Relaxed point defects in Sr2SnO4 (P42/ncm)

Each is one defect in a periodic cell, named by the atoms that it adds and removes. Nearby atoms may have rearranged, and its site needn't be the most stable one. Unless it was free, the lattice is the bulk crystal's, which may come from another functional.

One O vacancy (O63Sn16Sr32, charge +2), loosely relaxed in r2SCAN:
111
Lattice="11.5457 0 0 0 11.5457 0 0 0 12.5012" pbc="T T T"
O 10.12 1.423 0.046
O 7.225 4.322 0.011
O 4.323 7.224 0.01
O 1.424 10.118 0.045
O 4.33 4.328 0.314
O 10.105 4.323 0.268
O 4.325 10.103 0.269
O 10.128 10.126 0.267
Sr 0.075 0.075 1.822
Sr 5.829 0.057 1.801
Sr 2.829 2.823 1.805
Sr 8.608 2.796 1.843
Sr 0.055 5.83 1.801
Sr 5.848 5.849 1.807
Sr 2.799 8.605 1.843
Sr 8.602 8.598 1.834
O 2.715 0.215 2.033
O 8.417 0.17 2.007
O 5.992 2.65 2.024
O 0.218 2.715 2.033
O 2.649 5.988 2.025
O 8.493 5.977 2.034
O 0.171 8.416 2.007
O 5.98 8.494 2.034
O 3.032 3.031 4.199
O 5.548 5.541 4.167
O 11.353 5.64 4.197
O 11.258 11.254 4.169
O 5.644 11.352 4.197
O 9.012 2.851 4.267
Sr 11.478 8.601 4.346
O 8.909 8.909 4.261
O 2.841 9.017 4.267
Sr 8.607 11.477 4.345
Sr 3.027 0.007 4.379
Sr 5.7 2.944 4.394
Sr 0.003 3.02 4.379
Sr 2.949 5.7 4.395
Sr 8.73 5.704 4.417
Sr 5.707 8.728 4.417
O 7.221 7.216 5.912
O 1.408 1.401 5.967
O 7.273 1.401 6.006
O 1.405 7.268 6.007
O 7.231 4.307 6.125
O 4.311 7.234 6.118
Sn 11.518 11.517 6.107
Sn 5.788 0.004 6.23
O 4.348 1.456 6.192
Sn 2.877 2.875 6.235
O 1.452 4.344 6.188
Sn 0.003 5.789 6.23
Sn 5.77 5.769 6.186
Sn 8.696 2.854 6.283
O 10.108 7.222 6.295
Sn 2.855 8.694 6.282
Sn 8.67 8.668 6.285
O 7.22 10.105 6.292
O 4.317 4.321 6.502
O 10.097 4.344 6.484
O 4.343 10.098 6.481
O 10.236 1.405 6.717
O 1.404 10.234 6.722
O 10.143 10.145 6.758
Sr 3.101 0.101 8.093
Sr 8.457 0.076 8.109
Sr 5.836 2.889 8.079
Sr 0.097 3.098 8.095
Sr 2.893 5.839 8.08
Sr 8.547 5.807 8.077
Sr 0.077 8.452 8.107
Sr 5.804 8.545 8.078
O 5.932 5.931 8.229
O 5.836 0.218 8.283
O 2.653 2.657 8.261
O 8.385 2.79 8.295
O 0.224 5.828 8.283
O 2.793 8.386 8.294
O 8.411 8.414 8.292
O 11.38 8.937 10.44
O 8.935 11.376 10.441
O 11.343 3.004 10.452
O 5.563 3.115 10.456
O 3.114 5.558 10.457
O 8.852 5.558 10.45
O 5.562 8.853 10.45
O 3.003 11.338 10.452
Sr 2.958 2.953 10.663
Sr 8.72 2.957 10.668
Sr 5.708 5.711 10.656
Sr 11.471 5.688 10.692
Sr 2.962 8.715 10.669
Sr 8.718 8.716 10.654
Sr 5.686 11.472 10.691
Sr 11.475 11.479 10.803
O 1.435 1.434 12.226
O 7.216 1.437 12.163
O 1.439 7.214 12.163
O 7.21 7.209 12.212
O 10.094 7.224 12.434
O 7.225 10.094 12.435
Sn 2.888 0.001 12.5
Sn 8.651 -0.001 12.481
O 4.331 1.438 12.452
Sn 0.001 2.886 12.499
Sn 5.776 2.888 12.492
O 1.44 4.33 12.454
Sn 2.891 5.775 12.492
Sn 8.657 5.771 12.49
Sn 0 8.648 12.48
Sn 5.772 8.655 12.49

One O vacancy (O63Sn16Sr32, charge +1, atomic moments summing to 0.5 μB), relaxed in r2SCAN:
111
Lattice="11.5457 0 0 0 11.5457 0 0 0 12.5012" pbc="T T T"
O 10.114 1.428 0.018
Sn -0.001 2.882 0.003
O 7.219 4.327 0.011
O 4.329 7.217 0.011
O 1.43 10.113 0.018
Sn 2.884 11.544 0.003
O 4.328 4.327 0.325
O 10.106 4.327 0.291
O 4.328 10.104 0.292
O 10.12 10.118 0.267
Sr 5.843 0.055 1.821
Sr 2.816 2.816 1.823
Sr 8.596 2.806 1.83
Sr 0.057 5.84 1.821
Sr 5.852 5.85 1.817
Sr 2.806 8.595 1.83
Sr 8.61 8.609 1.843
Sr 0.062 0.059 1.856
O 2.682 0.209 2.039
O 8.452 0.175 2.027
O 5.99 2.65 2.028
O 0.209 2.68 2.039
O 2.652 5.989 2.028
O 8.478 5.996 2.031
O 0.175 8.45 2.027
O 5.997 8.475 2.031
O 8.916 3.005 4.221
O 3.082 3.08 4.197
O 5.553 5.551 4.179
O 11.334 5.594 4.2
O 3.005 8.915 4.221
O 5.594 11.335 4.199
O 8.911 8.908 4.25
O 11.313 11.313 4.26
Sr 5.699 2.948 4.397
Sr 11.492 2.966 4.406
Sr 2.949 5.696 4.397
Sr 8.727 5.701 4.41
Sr 5.704 8.727 4.411
Sr 11.492 8.702 4.405
Sr 2.967 11.491 4.406
Sr 8.703 11.488 4.405
O 7.222 7.218 5.914
O 1.442 1.437 5.951
O 7.23 1.43 5.971
O 1.433 7.226 5.971
Sn 5.779 0 6.229
O 4.33 1.44 6.209
Sn 2.886 2.885 6.232
O 1.437 4.326 6.208
O 7.21 4.325 6.173
Sn 0.001 5.778 6.229
Sn 5.772 5.771 6.207
O 4.329 7.212 6.17
Sn 8.656 2.89 6.256
O 10.122 7.232 6.284
Sn 2.891 8.655 6.255
Sn 8.664 8.663 6.281
O 7.23 10.119 6.282
Sn 11.544 11.543 6.266
O 10.131 1.468 6.433
O 1.466 10.127 6.436
O 4.323 4.325 6.53
O 10.079 4.358 6.515
O 4.357 10.081 6.514
O 10.111 10.113 6.721
Sr 3.033 0.074 8.068
Sr 8.485 0.096 8.084
Sr 5.823 2.865 8.083
Sr 0.075 3.032 8.069
Sr 2.865 5.822 8.083
Sr 8.559 5.816 8.084
Sr 0.098 8.484 8.083
Sr 5.816 8.559 8.084
O 5.871 0.224 8.284
O 2.664 2.663 8.271
O 8.39 2.754 8.29
O 0.226 5.869 8.284
O 5.949 5.95 8.252
O 2.758 8.388 8.29
O 8.398 8.397 8.297
O 11.372 8.907 10.44
O 8.909 11.37 10.44
O 11.338 3.041 10.452
O 5.557 3.107 10.464
O 3.108 5.556 10.465
O 8.867 5.552 10.458
O 5.553 8.865 10.459
O 3.042 11.337 10.452
Sr 2.95 2.949 10.665
Sr 8.718 2.956 10.667
Sr 5.707 5.706 10.66
Sr 11.478 5.688 10.683
Sr 2.957 8.716 10.666
Sr 8.726 8.725 10.655
Sr 5.689 11.476 10.683
Sr 11.476 11.474 10.771
O 1.437 1.435 12.205
O 7.217 1.439 12.178
O 1.441 7.215 12.179
O 7.214 7.212 12.19
Sn 8.656 0.001 12.487
O 4.327 1.437 12.473
Sn 5.771 2.887 12.498
O 1.439 4.326 12.474
Sn 2.888 5.77 12.499
Sn 8.658 5.774 12.493
O 10.102 7.222 12.454
Sn 0.002 8.654 12.487
Sn 5.776 8.657 12.494
O 7.224 10.1 12.454

One Sr vacancy (O64Sn16Sr31, charge -2), relaxed in r2SCAN:
111
Lattice="11.5457 0 0 0 11.5457 0 0 0 12.5012" pbc="T T T"
Sn 2.857 0.005 0.027
Sn 0.005 2.855 0.027
O 7.194 4.354 0.028
Sn 8.662 5.774 0.001
O 4.356 7.194 0.029
Sn 5.775 8.661 0.002
Sn 8.672 -0.001 0.054
Sn 0 8.67 0.054
O 10.072 4.317 0.241
O 9.985 9.983 0.222
O 4.318 10.072 0.241
O 4.312 4.311 0.285
Sr 5.728 0.069 1.835
Sr 2.818 2.814 1.816
Sr 8.58 2.794 1.814
Sr 0.068 5.73 1.836
Sr 5.823 5.824 1.819
Sr 2.797 8.576 1.815
Sr 8.597 8.596 1.844
O 8.289 0.22 2.043
O 3.048 0.284 2.027
O 5.941 2.691 2.021
O 0.288 3.05 2.026
O 2.69 5.937 2.021
O 8.453 5.974 2.048
O 0.224 8.29 2.042
O 5.977 8.454 2.048
O 8.922 3.024 4.211
O 3.056 3.054 4.219
O 5.518 5.516 4.177
O 11.338 5.498 4.229
O 3.025 8.922 4.212
O 8.931 8.929 4.223
O 5.498 11.337 4.229
Sr 11.519 8.84 4.346
O 11.371 11.368 4.35
Sr 8.842 11.519 4.346
Sr 11.514 2.83 4.36
Sr 5.679 2.915 4.4
Sr 2.917 5.679 4.4
Sr 8.773 5.673 4.408
Sr 5.672 8.771 4.409
Sr 2.833 11.515 4.36
O 7.22 1.429 5.921
O 1.431 7.219 5.921
O 7.219 7.218 5.858
O 1.45 1.448 6.039
O 7.22 4.327 6.173
Sn 5.776 5.775 6.193
Sn 11.542 5.764 6.243
O 4.328 7.219 6.172
O 10.091 7.201 6.249
Sn 8.668 8.667 6.246
O 7.202 10.09 6.246
Sn 5.765 11.541 6.243
O 4.338 1.456 6.266
Sn 2.887 2.886 6.265
Sn 8.66 2.875 6.253
O 1.457 4.336 6.264
Sn 2.877 8.659 6.253
Sn 11.538 11.537 6.346
O 10.096 1.446 6.367
O 1.447 10.094 6.369
O 4.334 4.333 6.528
O 10.089 4.329 6.584
O 4.33 10.087 6.585
O 10.092 10.091 6.685
Sr 2.827 0.082 8.108
Sr 8.57 0.079 8.115
Sr 0.08 2.824 8.108
Sr 5.829 2.833 8.081
Sr 2.836 5.829 8.081
Sr 8.584 5.831 8.076
Sr 0.077 8.566 8.115
Sr 5.831 8.581 8.077
O 5.984 5.98 8.231
O 5.975 0.214 8.286
O 2.716 2.719 8.304
O 8.383 2.708 8.286
O 0.219 5.97 8.286
O 2.707 8.383 8.286
O 8.4 8.401 8.279
O 0.232 0.23 8.366
O 5.61 3.171 10.437
O 3.171 5.605 10.437
O 8.809 5.574 10.45
O 5.578 8.811 10.45
O 11.321 3.059 10.468
O 11.362 8.861 10.485
O 3.058 11.319 10.468
O 8.86 11.358 10.486
Sr 5.739 5.741 10.644
Sr 8.731 2.94 10.68
Sr 2.97 2.965 10.676
Sr 11.458 5.699 10.688
Sr 2.945 8.726 10.679
Sr 8.75 8.746 10.684
Sr 5.698 11.46 10.688
Sr 11.48 11.482 10.772
O 1.498 1.497 12.189
O 7.215 1.459 12.177
O 1.46 7.214 12.175
O 7.24 7.238 12.227
O 4.352 1.439 12.347
O 1.44 4.352 12.346
O 10.03 1.513 12.491
Sn 5.773 2.886 12.473
Sn 2.888 5.773 12.472
O 10.13 7.173 12.473
O 1.514 10.029 12.49
O 7.175 10.129 12.473

One Sr vacancy (O64Sn16Sr31, charge -1, atomic moments summing to 0.9 μB), loosely relaxed in r2SCAN:
111
Lattice="11.5457 0 0 0 11.5457 0 0 0 12.5012" pbc="T T T"
Sn 2.857 0.001 0.023
Sn 0.002 2.856 0.017
O 7.195 4.354 0.032
Sn 8.66 5.774 0
O 4.355 7.193 0.032
Sn 0 8.668 0.042
Sn 5.776 8.66 -0.001
Sn 8.668 11.543 0.045
O 10.076 4.314 0.245
O 9.989 9.986 0.22
O 4.315 10.074 0.245
O 4.308 4.306 0.288
Sr 5.74 0.061 1.836
Sr 2.83 2.834 1.822
Sr 8.572 2.807 1.817
Sr 0.069 5.732 1.836
Sr 5.83 5.823 1.82
Sr 2.807 8.574 1.817
Sr 8.587 8.593 1.846
O 8.301 0.219 2.039
O 3.043 0.284 2.029
O 5.936 2.677 2.021
O 0.279 3.037 2.027
O 2.682 5.938 2.022
O 8.466 5.977 2.045
O 0.218 8.295 2.036
O 5.972 8.458 2.045
O 3.051 3.047 4.22
O 8.925 3.02 4.212
O 5.519 5.521 4.179
O 11.339 5.507 4.227
O 3.022 8.919 4.211
O 8.94 8.933 4.216
O 5.504 11.341 4.226
Sr 5.683 2.921 4.402
Sr 11.511 2.866 4.384
Sr 2.919 5.678 4.402
Sr 8.76 5.671 4.408
Sr 5.676 8.765 4.408
Sr 11.528 8.812 4.355
O 11.361 11.351 4.352
Sr 2.859 11.504 4.384
Sr 8.813 11.519 4.358
O 7.22 1.429 5.924
O 1.43 7.219 5.924
O 7.22 7.219 5.862
O 1.445 1.445 6.024
O 7.221 4.327 6.175
Sn 5.777 5.775 6.196
Sn 11.544 5.765 6.247
O 4.328 7.22 6.176
O 10.094 7.204 6.242
Sn 8.664 8.664 6.233
O 7.206 10.093 6.239
Sn 5.766 11.542 6.246
O 4.333 1.452 6.262
Sn 2.888 2.888 6.265
Sn 8.658 2.876 6.253
O 1.452 4.333 6.26
Sn 2.876 8.658 6.252
O 10.101 1.444 6.359
O 1.441 10.096 6.361
Sn 0 11.544 6.361
O 4.333 4.332 6.528
O 10.091 4.328 6.576
O 4.328 10.09 6.575
O 10.098 10.097 6.655
Sr 2.832 0.077 8.102
Sr 8.561 0.078 8.109
Sr 0.083 2.836 8.105
Sr 5.835 2.837 8.079
Sr 2.833 5.826 8.08
Sr 8.576 5.829 8.074
Sr 0.084 8.566 8.108
Sr 5.836 8.582 8.075
O 5.979 5.984 8.234
O 5.968 0.213 8.288
O 2.713 2.711 8.301
O 8.394 2.704 8.286
O 0.209 5.971 8.288
O 2.71 8.389 8.285
O 8.423 8.42 8.27
O 0.232 0.231 8.372
O 5.604 3.157 10.442
O 3.162 5.608 10.443
O 11.32 3.053 10.469
O 8.818 5.576 10.451
O 5.57 8.81 10.45
O 11.357 8.86 10.482
O 3.057 11.326 10.47
O 8.866 11.364 10.483
Sr 5.745 5.738 10.645
Sr 2.971 2.973 10.671
Sr 8.717 2.951 10.677
Sr 11.462 5.699 10.686
Sr 2.947 8.719 10.676
Sr 8.737 8.742 10.681
Sr 5.71 11.453 10.689
Sr 11.479 11.479 10.774
O 1.497 1.497 12.2
O 7.217 1.458 12.18
O 1.459 7.215 12.181
O 7.241 7.239 12.227
O 4.35 1.434 12.357
O 1.435 4.348 12.359
O 10.033 1.508 12.495
Sn 5.774 2.889 12.477
Sn 2.889 5.771 12.478
O 10.133 7.173 12.47
O 1.51 10.033 12.492
O 7.176 10.131 12.47

One Sn vacancy (O64Sn15Sr32, charge -4), loosely relaxed in r2SCAN:
111
Lattice="11.5457 0 0 0 11.5457 0 0 0 12.5012" pbc="T T T"
Sn 8.632 0.001 0.027
O 7.211 4.335 -0.001
Sn 8.659 5.769 0.006
O 10.095 7.203 0.029
Sn 0.004 8.63 0.027
Sn 5.772 8.657 0.006
O 7.206 10.092 0.031
O 4.334 4.331 0.321
O 10.092 4.335 0.338
O 4.336 10.088 0.336
O 10.09 10.087 0.334
Sr 0.118 0.113 1.684
Sr 5.794 0.071 1.901
Sr 2.822 2.819 1.851
Sr 8.596 2.807 1.857
Sr 0.077 5.792 1.901
Sr 5.832 5.828 1.864
Sr 2.807 8.596 1.858
Sr 8.591 8.59 1.851
O 2.719 0.244 1.992
O 8.402 0.239 2.043
O 0.247 2.713 1.993
O 5.978 2.672 2.025
O 2.679 5.979 2.026
O 8.417 5.978 2.035
O 0.24 8.398 2.042
O 5.976 8.414 2.035
O 11.481 11.479 3.891
O 8.835 8.828 4.144
O 3.127 3.124 4.212
O 8.843 3.134 4.184
O 11.358 5.434 4.22
O 5.517 5.519 4.212
O 3.133 8.842 4.187
O 5.427 11.357 4.222
Sr 5.71 2.904 4.435
Sr 2.904 5.704 4.437
Sr 8.78 5.675 4.419
Sr 5.677 8.777 4.42
Sr 11.516 2.6 4.485
Sr 11.496 9.072 4.519
Sr 2.605 11.504 4.485
Sr 9.075 11.491 4.52
O 7.229 1.422 5.881
O 1.43 7.22 5.89
O 7.197 7.187 5.884
O 1.531 1.521 6.083
Sn 5.775 -0.001 6.25
O 10.066 1.487 6.245
Sn 8.667 2.877 6.247
O 7.214 4.322 6.248
Sn 0.001 5.771 6.248
Sn 5.773 5.772 6.248
O 10.02 7.123 6.185
O 4.332 7.223 6.247
Sn 8.63 8.63 6.2
O 7.114 10.007 6.178
O 4.434 1.537 6.316
Sn 2.917 2.914 6.297
O 1.527 4.42 6.316
Sn 2.878 8.668 6.251
O 1.481 10.058 6.253
O 10.02 10.019 6.414
O 10.116 4.325 6.609
O 4.349 4.358 6.612
O 4.319 10.123 6.615
Sr 8.96 0.037 8.014
Sr 2.462 0.051 7.978
Sr 0.055 2.482 7.977
Sr 0.035 8.926 8.01
Sr 5.874 2.769 8.077
Sr 8.64 5.836 8.061
Sr 2.767 5.866 8.078
Sr 5.842 8.642 8.061
O 6.117 0.189 8.277
O 8.417 2.703 8.311
O 6.027 6.026 8.284
O 0.187 6.113 8.278
O 2.705 8.407 8.313
O 8.423 8.417 8.285
O 2.717 2.715 8.352
O 0.056 0.079 8.608
O 5.57 3.13 10.462
O 11.307 3.146 10.456
O 3.134 5.567 10.462
O 8.873 5.566 10.472
O 11.302 8.828 10.503
O 5.567 8.87 10.472
O 3.144 11.304 10.454
O 8.833 11.3 10.506
Sr 2.956 2.954 10.647
Sr 8.74 2.95 10.64
Sr 5.719 5.715 10.633
Sr 11.474 5.75 10.599
Sr 2.951 8.737 10.64
Sr 8.724 8.726 10.645
Sr 5.755 11.47 10.596
Sr 11.432 11.428 10.813
O 1.459 1.456 12.163
O 7.212 1.455 12.16
O 1.457 7.209 12.161
O 7.215 7.212 12.177
O 4.343 1.451 12.464
O 10.073 1.473 12.499
Sn -0.001 2.914 12.471
Sn 5.777 2.886 12.491
O 1.454 4.34 12.468
Sn 2.889 5.774 12.491
O 4.338 7.208 12.499
O 1.475 10.07 12.5
Sn 2.916 11.542 12.469

One Sn vacancy (O64Sn15Sr32, charge -3, atomic moments summing to 0.9 μB), relaxed in r2SCAN:
111
Lattice="11.5457 0 0 0 11.5457 0 0 0 12.5012" pbc="T T T"
Sn 8.635 0.001 0.025
O 7.214 4.332 -0.001
Sn 8.659 5.77 0.005
O 10.094 7.21 0.027
Sn 0.004 8.632 0.024
Sn 5.773 8.657 0.004
O 7.212 10.092 0.028
O 4.333 4.331 0.319
O 10.095 4.333 0.328
O 4.334 10.092 0.326
O 10.107 10.104 0.324
Sr 0.122 0.118 1.695
Sr 8.594 8.593 1.846
Sr 5.804 0.067 1.893
Sr 2.824 2.822 1.852
Sr 8.597 2.809 1.854
Sr 0.073 5.802 1.893
Sr 5.832 5.829 1.862
Sr 2.811 8.596 1.854
O 2.702 0.237 2.001
O 8.428 0.232 2.049
O 0.239 2.698 2.001
O 5.977 2.669 2.027
O 2.675 5.977 2.028
O 8.424 5.977 2.036
O 0.234 8.425 2.049
O 5.977 8.421 2.035
O 11.494 11.49 3.936
O 8.857 8.854 4.145
O 3.116 3.114 4.22
O 8.861 3.121 4.188
O 11.366 5.435 4.221
O 5.514 5.515 4.216
O 3.121 8.859 4.19
O 5.432 11.363 4.221
Sr 5.706 2.905 4.434
Sr 2.908 5.701 4.435
Sr 8.779 5.672 4.418
Sr 5.673 8.774 4.418
Sr 11.517 2.682 4.49
Sr 11.495 9.003 4.534
Sr 2.689 11.508 4.491
Sr 9.009 11.493 4.532
O 7.231 1.418 5.885
O 1.429 7.22 5.892
O 7.203 7.19 5.874
O 1.519 1.51 6.08
Sn 5.774 -0.001 6.25
O 10.077 1.476 6.247
Sn 8.672 2.873 6.248
O 7.217 4.318 6.247
Sn 0.001 5.772 6.249
Sn 5.774 5.772 6.248
O 10.032 7.135 6.178
O 4.33 7.227 6.248
Sn 8.635 8.634 6.196
Sn 2.875 8.671 6.25
O 7.124 10.018 6.176
O 4.424 1.526 6.319
Sn 2.913 2.91 6.3
O 1.515 4.41 6.321
O 1.471 10.068 6.251
O 10.03 10.032 6.418
O 10.118 4.324 6.606
O 4.345 4.354 6.622
O 4.317 10.126 6.611
Sr 8.869 0.036 8.009
Sr 2.536 0.051 7.964
Sr 0.053 2.546 7.965
Sr 0.032 8.848 8.005
Sr 5.876 2.77 8.079
Sr 8.638 5.842 8.062
Sr 2.769 5.872 8.079
Sr 5.843 8.639 8.063
O 6.117 0.182 8.276
O 8.427 2.688 8.308
O 6.031 6.029 8.281
O 0.182 6.109 8.278
O 2.688 8.421 8.309
O 8.432 8.429 8.277
O 2.693 2.691 8.352
O 0.047 0.06 8.56
O 11.314 3.12 10.448
O 3.118 11.311 10.447
O 5.571 3.123 10.462
O 3.126 5.568 10.462
O 8.876 5.567 10.47
O 11.31 8.844 10.495
O 5.569 8.873 10.469
O 8.848 11.307 10.497
Sr 8.736 2.949 10.643
Sr 5.718 5.714 10.636
Sr 11.477 5.741 10.606
Sr 2.95 8.734 10.643
Sr 8.723 8.723 10.646
Sr 5.744 11.474 10.603
Sr 2.954 2.951 10.651
Sr 11.428 11.425 10.802
O 1.442 1.439 12.174
O 7.214 1.451 12.17
O 1.454 7.211 12.171
O 7.215 7.213 12.178
O 4.336 1.451 12.467
O 10.086 1.46 12.499
Sn -0.001 2.911 12.473
Sn 5.776 2.887 12.493
O 1.454 4.334 12.47
Sn 2.89 5.773 12.493
O 4.335 7.211 12.498
O 1.462 10.083 12.5
Sn 2.913 11.542 12.472

One interstitial O atom (O65Sn16Sr32, charge -2), loosely relaxed in r2SCAN:
113
Lattice="11.5457 0 0 0 11.5457 0 0 0 12.5012" pbc="T T T"
Sn 5.795 2.914 0
O 1.411 4.354 0.011
Sn 2.879 5.774 0.007
Sn 5.784 8.655 0.009
O 7.249 10.076 0.01
Sn 2.866 11.514 -0.001
O 4.331 1.441 0.086
O 10.105 7.212 0.075
O 4.308 4.327 0.319
O 10.108 4.322 0.276
O 4.352 10.101 0.32
O 10.097 10.104 0.276
Sr 0.077 5.847 1.822
Sr 5.881 5.757 1.823
Sr 8.583 8.581 1.821
Sr 2.781 8.671 1.823
Sr 11.485 0.03 1.865
Sr 5.824 0.153 1.939
Sr 2.838 2.735 1.942
Sr 8.722 2.85 1.866
O 8.548 0.248 2.033
O 0.115 2.635 2.033
O 6.309 3.088 1.954
O 8.46 5.924 2.016
O 2.647 6.058 2.018
O 6.014 8.37 2.019
O 0.203 8.504 2.016
O 2.353 11.335 1.954
O 4.329 1.443 3.122
O 8.948 3.127 4.228
O 11.393 5.57 4.23
O 5.523 5.662 4.216
O 3.14 8.765 4.213
O 8.81 8.858 4.229
O 11.257 11.302 4.228
Sr 5.62 2.937 4.305
O 2.685 3.424 4.293
O 5.971 11.01 4.293
Sr 3.044 11.492 4.307
Sr 0.015 2.991 4.424
Sr 8.736 5.694 4.424
Sr 2.924 5.837 4.381
Sr 5.744 8.595 4.383
Sr 11.473 8.732 4.424
Sr 8.647 11.438 4.422
O 1.449 1.416 5.924
O 7.219 1.461 5.925
O 1.453 7.215 5.973
O 7.216 7.206 5.973
O 4.335 1.446 6.162
Sn 2.858 2.907 6.247
Sn 8.663 2.894 6.238
O 7.238 4.357 6.237
O 10.108 7.219 6.169
O 1.415 10.065 6.232
Sn 5.803 11.523 6.249
Sn 11.544 11.536 6.238
O 10.108 1.446 6.304
Sn 0.001 5.78 6.284
Sn 5.764 5.754 6.257
O 4.335 7.219 6.332
Sn 8.66 8.649 6.284
Sn 2.897 8.676 6.253
O 1.382 4.318 6.536
O 7.27 10.102 6.533
O 4.32 4.328 6.568
O 10.096 4.348 6.579
O 4.334 10.109 6.565
O 10.102 10.091 6.577
Sr 2.858 0.074 8.067
Sr 8.595 0.098 8.091
Sr 0.061 2.784 8.094
Sr 5.803 2.81 8.068
Sr 8.608 5.824 8.092
Sr 2.8 5.858 8.09
Sr 0.047 8.607 8.089
Sr 5.857 8.572 8.091
O 0.23 0.182 8.284
O 5.934 0.281 8.287
O 2.729 2.602 8.286
O 8.435 2.699 8.283
O 5.989 5.952 8.296
O 0.148 6.088 8.308
O 8.513 8.344 8.308
O 2.672 8.48 8.293
O 8.979 5.621 10.44
O 11.229 8.806 10.44
O 5.49 3.04 10.462
O 11.366 3.096 10.455
O 3.073 5.543 10.463
O 5.589 8.885 10.465
O 8.841 11.333 10.454
O 3.169 11.391 10.461
Sr 2.962 2.912 10.68
Sr 8.744 2.969 10.657
Sr 5.676 5.705 10.657
Sr 11.497 5.721 10.658
Sr 2.987 8.724 10.655
Sr 8.712 8.71 10.657
Sr 5.699 11.517 10.681
Sr 11.46 11.461 10.658
O 1.449 1.436 12.189
O 7.214 1.449 12.184
O 7.211 4.385 12.214
O 1.432 7.213 12.168
O 7.234 7.218 12.168
O 1.448 10.046 12.21
O 10.105 1.441 12.421
O 4.332 7.213 12.442
Sn 8.642 0.008 12.494
Sn 0.019 2.875 12.494
Sn 8.668 5.77 12.463
Sn 11.539 8.658 12.463

One interstitial O atom (O65Sn16Sr32, charge -1, atomic moments summing to 0.9 μB), loosely relaxed in r2SCAN:
113
Lattice="11.5457 0 0 0 11.5457 0 0 0 12.5012" pbc="T T T"
Sn 0.021 2.877 0
Sn 5.788 2.913 0.003
Sn 2.88 5.771 0.007
O 1.421 4.348 0.051
O 10.108 7.21 0.087
O 4.357 1.419 0.178
O 4.292 4.309 0.292
O 10.104 4.315 0.297
O 4.334 10.087 0.297
O 10.098 10.1 0.265
Sr 5.892 0.03 1.832
Sr 8.667 2.848 1.849
Sr 0.086 5.85 1.822
Sr 5.844 5.767 1.829
Sr 2.805 8.646 1.828
Sr 8.586 8.574 1.818
Sr 11.508 0.03 1.851
Sr 2.864 2.669 1.927
O 8.529 0.22 2.029
O 0.173 2.623 2.033
O 6.209 3.1 1.984
O 8.423 5.918 2.012
O 2.682 6.068 2.023
O 5.996 8.426 2.014
O 0.225 8.523 2.017
O 2.408 11.494 1.976
O 4.524 1.254 3.312
O 8.921 3.093 4.223
O 11.37 5.557 4.214
O 5.523 5.682 4.225
O 3.12 8.795 4.228
O 8.836 8.872 4.208
O 5.772 11.123 4.246
O 11.292 11.332 4.23
O 2.855 3.315 4.251
Sr 5.708 3.014 4.373
Sr 11.539 2.965 4.413
Sr 8.731 5.696 4.409
Sr 2.927 5.793 4.392
Sr 5.72 8.619 4.394
Sr 11.471 8.73 4.415
Sr 2.922 11.415 4.368
Sr 8.683 11.468 4.422
O 1.45 1.425 5.943
O 7.208 1.452 5.923
O 1.446 7.212 5.958
O 7.223 7.208 5.961
Sn 2.873 2.904 6.246
Sn 8.658 2.891 6.246
O 7.227 4.35 6.209
O 10.102 7.225 6.185
O 1.405 10.066 6.232
O 10.1 1.445 6.304
O 4.333 1.456 6.261
Sn 5.768 5.773 6.266
Sn 11.539 5.78 6.26
O 4.338 7.232 6.341
Sn 2.885 8.664 6.271
Sn 8.655 8.659 6.252
Sn 5.77 11.544 6.255
Sn 11.538 11.543 6.253
O 1.4 4.325 6.407
O 7.221 10.096 6.352
O 4.327 4.338 6.565
O 10.09 4.345 6.566
O 4.308 10.123 6.575
O 10.088 10.106 6.565
Sr 2.832 0.094 8.084
Sr 8.578 0.081 8.077
Sr 0.072 2.81 8.087
Sr 5.812 2.814 8.084
Sr 2.789 5.845 8.084
Sr 8.616 5.846 8.088
Sr 0.041 8.595 8.086
Sr 5.856 8.592 8.082
O 0.226 0.185 8.29
O 5.984 0.229 8.287
O 2.688 2.663 8.288
O 8.42 2.704 8.284
O 6.014 5.949 8.298
O 0.161 6.042 8.29
O 8.475 8.418 8.285
O 2.644 8.474 8.302
O 8.977 5.629 10.441
O 11.252 8.809 10.442
O 8.836 11.349 10.448
O 5.483 2.994 10.471
O 11.374 3.117 10.461
O 3.05 5.542 10.46
O 5.589 8.887 10.453
O 3.178 11.413 10.466
Sr 2.944 2.935 10.674
Sr 8.757 2.963 10.658
Sr 5.672 5.705 10.658
Sr 11.5 5.727 10.655
Sr 2.983 8.726 10.661
Sr 8.716 8.709 10.651
Sr 5.716 11.515 10.67
Sr 11.461 11.468 10.66
O 1.461 1.446 12.167
O 7.216 1.448 12.235
O 7.217 4.366 12.224
O 1.439 7.216 12.179
O 7.233 7.218 12.167
O 1.446 10.065 12.27
O 10.111 1.439 12.434
O 4.343 7.199 12.434
Sn 8.659 0.004 12.486
Sn 8.669 5.768 12.468
Sn 5.781 8.646 12.491
Sn 11.542 8.655 12.47
O 7.242 10.083 12.497
Sn 2.871 11.522 12.495
